Relaxed structures: Fm-3m CeO2(110) on I-42d CuAlSe2(110)

2 cells of CeO2(110) on 1 of CuAlSe2(110), with [1-12] along [1-11]; the film is strained by +2.8% and +1.6% in the plane and −1.9% along its normal. The learned potential PET-MAD placed the film on the substrate, for up to three pairs of terminations. DFT then relaxed up to 6 Å on each side of the interface, with the rest of the substrate held and the rest of the film rigid, and the same atoms of each slab alone.

The interface (12 Al, 20 Ce, 12 Cu, 40 O and 24 Se atoms), relaxed in r2SCAN+rVV10:
108
Lattice="6.7721 0 0 -2.1821 6.4109 0 0 0 56" pbc="T T F"
Se 3.432 2.434 7.555
Se -1.087 5.699 7.95
Al 3.074 0.429 8.595
Cu 5.287 3.404 8.562
Cu 2.54 2.913 9.698
Se 2.338 5.476 9.888
Al 4.545 6.397 9.903
Se 0.108 2.388 9.959
Cu 1.213 6.386 11.811
Se 3.455 2.398 11.892
Al -1.056 3.22 11.868
Se -1.074 5.612 11.884
Cu 0 0 13.847
Se 0.033 2.411 13.839
Al 2.295 3.205 13.847
Se 2.319 5.603 13.855
Al 3.386 0 15.818
Se 3.41 2.398 15.81
Cu -1.091 3.205 15.818
Se -1.058 5.616 15.826
Al 0 0 17.789
Se 0.023 2.398 17.797
Cu 2.295 3.205 17.789
Se 2.328 5.616 17.781
Cu 3.386 0 19.76
Se 3.419 2.411 19.768
Al -1.091 3.205 19.76
Se -1.068 5.603 19.752
Cu 0 0 21.731
Se 0.033 2.411 21.724
Al 2.295 3.205 21.731
Se 2.319 5.603 21.74
Al 3.386 0 23.703
Se 3.41 2.398 23.695
Cu -1.091 3.205 23.703
Se -1.058 5.616 23.711
Se 0.061 2.399 25.627
Se 2.348 5.587 25.632
Al 0.011 0.01 25.693
Cu 2.384 3.151 25.765
Cu 3.412 0.174 27.514
Al 5.584 3.163 27.531
Se -0.996 5.585 27.632
Se 3.348 2.523 27.818
Se 0 2.299 29.414
Se 2.401 5.766 29.421
Cu -2.038 6.262 29.706
Al 1.672 3.737 30.315
O 2.791 2.879 31.357
O 0.617 4.423 31.592
O -1.547 6.003 31.563
Ce 2.877 0.44 31.693
Ce 5.129 3.622 31.714
O 4.903 1.404 31.913
O 1.76 1.266 33.446
O 3.998 4.399 33.448
Ce 6.216 0.446 33.452
O -0.466 2.896 33.519
Ce 1.737 3.643 33.55
O 1.75 5.974 33.505
O -1.605 6.043 35.338
Ce 2.845 0.431 35.402
O 5.103 1.24 35.35
O 2.869 2.84 35.383
Ce 5.141 3.639 35.409
O 0.63 4.445 35.408
Ce 6.229 0.434 37.264
O 1.721 1.237 37.264
O -0.512 2.837 37.264
Ce 1.752 3.639 37.264
O 4.016 4.442 37.264
O 1.783 6.042 37.264
Ce 2.843 0.434 39.144
O 5.107 1.237 39.144
O 2.874 2.837 39.144
Ce 5.138 3.639 39.144
O 0.63 4.442 39.144
O -1.603 6.042 39.144
Ce 6.229 0.434 41.024
O 1.721 1.237 41.024
O -0.512 2.837 41.024
Ce 1.752 3.639 41.024
O 4.016 4.442 41.024
O 1.783 6.042 41.024
Ce 2.843 0.434 42.904
O 5.107 1.237 42.904
O 2.874 2.837 42.904
Ce 5.138 3.639 42.904
O 0.63 4.442 42.904
O -1.603 6.042 42.904
Ce 6.23 0.436 44.717
Ce 1.753 3.641 44.717
O 1.72 1.237 44.768
O -0.505 2.832 44.769
O 4.015 4.443 44.768
O 1.79 6.037 44.769
O 2.865 2.841 46.645
O -1.612 6.046 46.645
O 5.109 1.236 46.651
O 0.632 4.441 46.651
Ce 2.845 0.432 46.779
Ce 5.14 3.638 46.779
Ce 6.234 0.434 48.335
Ce 1.756 3.64 48.335
O 1.665 1.277 48.46
O -0.427 2.778 48.462
O 3.96 4.483 48.46
O 1.868 5.983 48.462

The strained slab of Fm-3m CeO2(110) alone (20 Ce and 40 O atoms), relaxed in r2SCAN+rVV10:
60
Lattice="6.7721 0 0 -2.1821 6.4109 0 0 0 30.24" pbc="T T F"
O 5.052 1.292 6.722
O 2.947 2.782 6.719
O 0.564 4.486 6.718
O -1.52 6 6.717
Ce 2.844 0.44 6.852
Ce 5.149 3.644 6.852
Ce 6.232 0.441 8.441
Ce 1.758 3.643 8.442
O 1.728 1.239 8.547
O -0.515 2.847 8.548
O 4.026 4.446 8.539
O 1.778 6.051 8.542
O 5.107 1.244 10.429
O 2.882 2.84 10.428
O 0.631 4.451 10.431
O -1.597 6.043 10.429
Ce 2.847 0.439 10.47
Ce 5.142 3.646 10.47
Ce 6.232 0.44 12.302
O 1.724 1.243 12.302
O -0.509 2.843 12.302
Ce 1.755 3.645 12.302
O 4.019 4.448 12.302
O 1.786 6.048 12.302
Ce 2.846 0.44 14.182
O 5.11 1.243 14.182
O 2.877 2.843 14.182
Ce 5.141 3.645 14.182
O 0.633 4.448 14.182
O -1.6 6.048 14.182
Ce 6.232 0.44 16.061
O 1.724 1.243 16.062
O -0.509 2.843 16.062
Ce 1.755 3.645 16.061
O 4.019 4.448 16.062
O 1.786 6.048 16.062
Ce 2.846 0.44 17.941
O 5.11 1.243 17.942
O 2.877 2.843 17.942
Ce 5.141 3.645 17.941
O 0.633 4.448 17.942
O -1.6 6.048 17.942
Ce 6.233 0.442 19.755
O 1.723 1.243 19.806
O -0.502 2.837 19.807
Ce 1.756 3.647 19.755
O 4.018 4.449 19.806
O 1.792 6.043 19.807
O 5.112 1.242 21.689
O 2.868 2.847 21.683
O 0.635 4.447 21.689
O -1.609 6.052 21.683
Ce 2.848 0.438 21.817
Ce 5.143 3.644 21.817
Ce 6.237 0.44 23.373
Ce 1.759 3.646 23.373
O 1.668 1.283 23.498
O -0.424 2.784 23.5
O 3.963 4.489 23.498
O 1.871 5.989 23.5
